Relaxed structures: AuSn4 with Pt on 2 of 4 Au sites and In on 6 of 16 Sn sites

The cell and atoms relaxed within their starting symmetry. The learned potential PET-MAD chose the sites of any additives.

The crystal (Au2In6Pt2Sn10), relaxed in r2SCAN:
{"group": "P-1", "cell": {"a": 6.705, "b": 9.107, "c": 9.113, "alpha": 89.32, "beta": 70.1, "gamma": 69.71}, "sites": [["Au", "2i", 0.0015, 0.4995, 0.7508], ["In", "2i", 0.2589, 0.1794, 0.6039], ["In", "2i", 0.2662, 0.5143, 0.4341], ["In", "2i", 0.2671, 0.3504, 0.9328], ["Pt", "2i", 0.0046, 0.0026, 0.247], ["Sn", "2i", 0.2503, 0.0182, 0.9344], ["Sn", "2i", 0.2537, 0.6919, 0.1096], ["Sn", "2i", 0.2556, 0.8627, 0.4389], ["Sn", "2i", 0.2558, 0.6885, 0.77], ["Sn", "2i", 0.2647, 0.1801, 0.2617]]}
